Relaxed surfaces of Y2Pt2O7 (Fd-3m)

Miller indices refer to the conventional cell with roughly a = 10.2 Å. A slab's termination, or an adsorbate's site, needn't be the most stable one. Unless it was free, the lattice is the bulk crystal's, which may come from another functional.

A (111) slab (28 O, 8 Pt and 8 Y atoms), relaxed in r2SCAN with the first 19 atoms held:
44
Lattice="7.2022 0 0 -3.6011 6.2373 0 0 0 25.591" pbc="T T F"
O 5.402 1.04 10.383
Y 0 0 11.118
Y 3.601 0 11.118
Y -1.801 3.119 11.118
Pt 1.801 3.119 11.118
O -1.801 5.198 11.853
O 0.254 2.225 12.06
O 3.348 2.225 12.06
O 1.801 4.905 12.06
O 3.855 0.146 13.531
O 6.949 0.146 13.531
O 5.402 2.826 13.531
Pt 0 2.079 14.059
Pt 3.601 2.079 14.059
Y -1.801 5.198 14.059
Pt 1.801 5.198 14.059
O 1.801 1.332 14.587
O 0.254 4.012 14.587
O 3.348 4.012 14.587
O 0.27 2.235 7.634
O 3.331 2.235 7.634
O 1.801 4.886 7.634
Y 5.402 1.04 8.191
Pt 1.801 1.092 8.199
Pt 0.045 4.132 8.199
Pt 3.556 4.132 8.199
O -1.801 3.373 8.708
O -3.381 6.11 8.708
O -0.22 6.11 8.708
O 1.801 1.321 10.214
O 0.244 4.017 10.214
O 3.357 4.017 10.214
O -0.26 1.929 16.014
O 3.861 1.929 16.014
O 1.801 5.498 16.014
O -1.801 5.198 16.236
Pt 5.402 1.04 16.993
Y 1.801 1.055 17.036
Y 0.014 4.15 17.036
Y 3.587 4.15 17.036
O 1.801 3.119 17.683
O 3.845 0.141 17.863
O 6.958 0.141 17.863
O 5.402 2.837 17.863

A (110) slab (42 O, 12 Pt and 12 Y atoms), relaxed in r2SCAN:
66
Lattice="7.2022 0 0 0 10.1854 0 0 0 26.1033" pbc="T T F"
Y 5.402 7.257 7.743
O 3.866 3.912 7.878
O 6.937 3.912 7.878
O 0.117 6.523 8.008
O 3.484 6.523 8.008
Pt 5.402 3.029 8.193
O 5.402 8.908 9.221
O 1.801 1.197 9.413
O 5.402 1.596 9.4
Pt 0.029 5.148 9.421
Pt 3.572 5.148 9.421
O 1.801 4.31 9.537
O 1.801 8.665 9.531
O 5.402 5.986 9.568
Y 0.129 10.059 9.665
Y 3.472 10.059 9.665
O 3.852 3.784 11.011
O 6.952 3.784 11.011
O 0.264 6.363 10.99
O 3.337 6.363 10.99
Y 1.801 2.616 11.098
Y 5.402 7.577 11.243
Pt 5.402 2.501 11.273
Pt 1.801 7.617 11.265
O 3.854 1.225 11.501
O 6.95 1.225 11.501
O 0.214 8.842 11.56
O 3.387 8.842 11.56
O 1.801 0.878 13.052
O 5.402 3.403 13.052
O 1.801 3.75 13.052
Y 0.028 5.033 13.052
Y 3.574 5.033 13.052
O 5.402 6.34 13.052
O 1.801 6.633 13.052
O 5.402 9.259 13.052
Pt 0.002 10.162 13.052
Pt 3.599 10.162 13.052
O 0.214 8.842 14.543
O 3.387 8.842 14.543
O 3.854 1.225 14.603
O 6.95 1.225 14.603
Pt 5.402 2.501 14.83
Pt 1.801 7.617 14.839
Y 5.402 7.577 14.86
Y 1.801 2.616 15.005
O 3.852 3.784 15.092
O 6.952 3.784 15.092
O 0.264 6.363 15.113
O 3.337 6.363 15.113
Y 0.129 10.059 16.438
Y 3.472 10.059 16.438
O 5.402 5.986 16.535
O 1.801 4.31 16.567
O 1.801 8.665 16.572
O 1.801 1.197 16.69
O 5.402 1.596 16.703
Pt 0.029 5.148 16.683
Pt 3.572 5.148 16.683
O 5.402 8.908 16.882
Pt 5.402 3.029 17.91
O 0.117 6.523 18.095
O 3.484 6.523 18.095
O 3.866 3.912 18.225
O 6.937 3.912 18.225
Y 5.402 7.257 18.36

A (331) slab (70 O, 20 Pt and 20 Y atoms), relaxed in r2SCAN with the first 46 atoms held:
110
Lattice="7.2022 0 0 3.6011 15.6968 0 0 0 28.736" pbc="T T F"
O 3.855 11.624 12.068
O 6.949 11.624 12.068
O 5.402 1.588 12.323
O 1.801 1.239 12.406
Y 0 0 12.698
Y 3.601 0 12.698
O 3.348 6.551 12.743
O 7.456 6.551 12.743
Pt 1.801 7.848 12.698
Y 5.402 7.848 12.698
O 3.348 9.146 12.652
O 7.456 9.146 12.652
O 9.003 14.458 12.99
O 5.402 14.109 13.072
O 3.855 4.073 13.327
O 6.949 4.073 13.327
O 9.003 11.63 13.656
Y 1.801 2.892 13.866
Pt 5.402 2.892 13.866
Pt 3.601 10.74 13.866
Pt 7.202 10.74 13.866
O 5.402 9.85 14.076
O 3.855 1.71 14.405
O 6.949 1.71 14.405
O 5.402 7.022 14.742
O 1.801 7.371 14.66
Y 3.601 5.783 15.034
Y 7.202 5.783 15.034
Pt 5.402 13.631 15.034
Y 9.003 13.631 15.034
O 3.855 14.929 14.989
O 6.949 14.929 14.989
O 3.855 12.334 15.08
O 6.949 12.334 15.08
O 1.801 4.544 15.326
O 5.402 4.195 15.409
O 3.348 9.856 15.664
O 7.456 9.856 15.664
O 1.801 1.716 15.993
Pt 3.601 0.826 16.203
Pt 7.202 0.826 16.203
Y 5.402 8.675 16.203
Pt 9.003 8.675 16.203
O 9.003 15.633 16.413
O 3.348 7.493 16.742
O 7.456 7.493 16.742
O 5.401 5.406 7.77
O 1.799 5.767 7.751
Y 3.613 4.22 8.228
Y 7.19 4.22 8.228
O 1.8 2.977 8.35
O 5.401 2.646 8.447
O 3.358 8.234 8.717
O 7.446 8.235 8.717
Y 5.401 7.089 9.13
Pt 1.8 7.083 9.202
O 3.355 5.899 9.799
O 7.447 5.899 9.799
O 5.402 11.466 10.01
O 9.003 11.151 10.087
Y 1.8 2.03 10.282
Pt 5.401 2.073 10.35
Y 3.592 9.958 10.321
Y 7.211 9.958 10.322
O 3.855 0.888 10.417
O 6.948 0.888 10.416
O 3.864 3.418 10.354
O 6.939 3.418 10.354
O 5.402 8.687 10.686
O 9.003 8.332 10.779
O 3.858 13.921 11.043
O 6.945 13.921 11.044
O 5.401 5.858 11.337
Y 9.003 12.813 11.439
Pt 3.601 4.978 11.55
Pt 7.201 4.978 11.55
Pt 5.402 12.807 11.495
O 1.8 4.083 11.752
O 5.402 13.054 16.984
O 9.003 12.842 17.089
O 3.818 4.985 17.244
O 6.985 4.985 17.244
Y 1.801 3.698 17.342
Pt 5.402 3.671 17.268
Y 3.548 11.47 17.314
Y 7.255 11.47 17.314
O 3.871 2.445 17.377
O 6.933 2.445 17.377
O 9.003 10.053 17.703
O 5.402 10.222 17.865
O 3.877 15.581 17.948
O 6.926 15.581 17.948
O 5.402 7.438 18.316
Pt 5.402 14.422 18.383
Pt 3.547 6.564 18.523
Pt 7.256 6.564 18.523
Y 9.003 14.446 18.483
O 1.801 5.647 18.754
O 3.822 13.37 19.059
O 6.981 13.37 19.059
O 3.375 7.871 19.929
O 7.428 7.871 19.929
Y 5.402 9.145 19.909
O 9.003 12.449 20.007
Pt 3.584 11.813 20.3
Pt 7.219 11.812 20.3
Pt 9.003 8.943 20.518
O 5.402 11.256 20.647
O 3.302 10.041 21.082
O 7.501 10.041 21.082

A (211) slab (70 O, 20 Pt and 20 Y atoms), relaxed in r2SCAN with the first 40 atoms held:
110
Lattice="7.2022 0 0 0 17.6416 0 0 0 25.6954" pbc="T T F"
O 3.855 8.293 10.915
O 6.949 8.293 10.915
O 3.855 12.703 10.915
O 6.949 12.703 10.915
O 1.801 0.942 11.515
O 1.801 14.173 11.515
O 5.402 0.735 11.808
Pt 1.801 2.94 11.808
Y 5.402 2.94 11.808
O 5.402 5.145 11.808
Y 1.801 11.761 11.808
Pt 5.402 11.761 11.808
O 1.801 4.938 12.101
O 1.801 9.349 12.101
O 3.855 10.819 12.701
O 6.949 10.819 12.701
O 3.855 15.229 12.701
O 6.949 15.229 12.701
Y 0 0 12.848
Y 3.601 0 12.848
Pt 0 8.821 12.848
Pt 3.601 8.821 12.848
O 0.254 2.412 12.994
O 3.348 2.412 12.994
O 0.254 6.823 12.994
O 3.348 6.823 12.994
O 5.402 8.293 13.595
O 5.402 12.703 13.595
Pt 1.801 5.881 13.887
Y 5.402 5.881 13.887
O 1.801 12.496 13.887
Y 1.801 14.701 13.887
Pt 5.402 14.701 13.887
O 1.801 16.907 13.887
O 5.402 3.468 14.18
O 5.402 16.7 14.18
O 0.254 4.938 14.78
O 3.348 4.938 14.78
O 0.254 9.349 14.78
O 3.348 9.349 14.78
O 5.402 12.403 7.548
O 1.801 3.068 7.885
Y 5.402 14.436 7.906
Pt 5.402 5.256 7.986
O 1.801 16.48 8.179
O 3.702 4.84 8.563
O 7.102 4.84 8.563
O 3.787 9.423 8.569
O 7.016 9.423 8.569
Pt 0.104 2.85 8.748
Pt 3.497 2.85 8.748
Y 3.734 11.665 8.818
Y 7.069 11.665 8.818
O 0.096 14.037 8.801
O 3.505 14.037 8.801
O 0.203 0.903 8.886
O 3.398 0.903 8.886
O 5.402 6.815 9.432
O 5.402 2.43 9.516
Y 1.801 8.833 9.666
Pt 5.402 8.828 9.682
O 1.801 11.147 9.65
Pt 1.801 17.575 9.664
Y 5.402 0.098 9.764
O 1.801 6.701 9.783
O 5.402 15.315 10.014
O 5.402 10.796 10.066
O 0.262 16.678 10.601
O 3.339 16.678 10.601
O 0.264 3.465 10.667
O 3.338 3.465 10.667
Pt 3.607 14.678 10.728
Pt 7.196 14.678 10.728
Y 0.047 5.979 10.753
Y 3.554 5.979 10.753
Pt 0.029 2.955 14.904
Pt 3.573 2.955 14.904
O 3.85 14.147 15.024
O 6.953 14.147 15.024
O 3.858 0.943 15.055
O 6.946 0.943 15.055
Y 0.095 11.655 15.096
Y 3.506 11.655 15.096
O 1.801 2.321 15.547
O 1.801 6.823 15.627
Y 1.801 0.044 15.938
Pt 5.402 0.001 15.99
Y 5.402 8.718 15.959
Pt 1.801 8.824 15.959
O 5.402 6.469 16.06
O 1.801 15.256 16.145
O 1.801 10.781 16.236
O 5.402 10.954 16.197
O 3.849 3.504 16.845
O 6.954 3.504 16.845
O 3.786 16.753 16.802
O 7.017 16.753 16.802
Pt 3.659 14.801 16.861
Pt 7.145 14.801 16.861
Y 0.207 6.057 16.981
Y 3.395 6.057 16.981
O 0.156 8.284 17.1
O 3.445 8.284 17.1
O 0.065 12.819 17.137
O 3.536 12.819 17.137
Pt 5.402 2.714 17.371
O 5.402 14.496 17.733
O 5.402 0.957 17.763
Y 5.402 12.223 17.901
O 1.801 5.512 18.155
